Relaxed structures from a DFT study of the gas-phase abstraction Cu(iPr-amd) + CH3 → Cu(CH3CH(CH3)NC(CH3)NC(CH3)CH3) + CH4; iPr-amd: N,N'-diisopropylacetamidinate

They can include metastable forms and fragments. Learned potentials proposed many of the starting structures.

A free molecule (8 C, 1 Cu, 16 H and 2 N atoms, doublet), relaxed in ωB97X-D3(BJ):
27
pbc="F F F"
Cu 0.338 0.422 -1.784
C 0.554 -2.612 -2.477
H -0.447 -2.603 -2.932
H 1.306 -2.41 -3.255
H 0.735 -3.634 -2.091
C 0.642 -1.612 -1.344
C 2.042 -1.465 -0.742
H 2.329 -2.427 -0.275
H 2.8 -1.23 -1.506
H 2.074 -0.692 0.039
N -0.399 -1.686 -0.441
C -0.734 -0.659 0.333
C -1.54 -0.988 1.569
H -1.691 -2.073 1.621
H -2.521 -0.489 1.548
H -1.016 -0.655 2.478
N -0.45 0.593 -0.012
C -0.733 1.734 0.845
H -1.622 1.53 1.469
C -1.048 2.944 -0.032
H -1.916 2.74 -0.678
H -1.262 3.838 0.574
H -0.184 3.171 -0.682
C 0.454 2.015 1.771
H 1.355 2.224 1.171
H 0.262 2.883 2.422
H 0.672 1.145 2.41

The reactants' complex (9 C, 1 Cu, 20 H and 2 N atoms, doublet), relaxed in ωB97X-D3(BJ):
32
pbc="F F F"
Cu -0.102 0.692 -1.266
C -0.89 -0.923 2.605
H -0.224 -0.362 3.279
H -1.915 -0.547 2.756
H -0.857 -1.984 2.876
C -0.466 -0.793 1.154
N -0.175 -1.906 0.557
C 0.318 -1.902 -0.793
H -0.325 -1.227 -1.442
C 1.775 -1.423 -0.881
H 2.421 -2.117 -0.321
H 2.118 -1.39 -1.927
H 1.912 -0.424 -0.432
C 0.167 -3.297 -1.398
H 0.489 -3.312 -2.451
H -0.881 -3.627 -1.341
H 0.78 -4.014 -0.83
N -0.468 0.435 0.551
C -0.59 1.645 1.37
H -1.238 1.448 2.238
C 0.792 2.073 1.878
H 1.456 2.297 1.026
H 1.263 1.274 2.47
H 0.724 2.976 2.505
C -1.242 2.758 0.549
H -2.228 2.444 0.175
H -0.614 3.024 -0.322
H -1.369 3.671 1.151
C -0.154 1.065 -3.148
H 0.633 0.502 -3.679
H 0.018 2.143 -3.316
H -1.126 0.801 -3.596
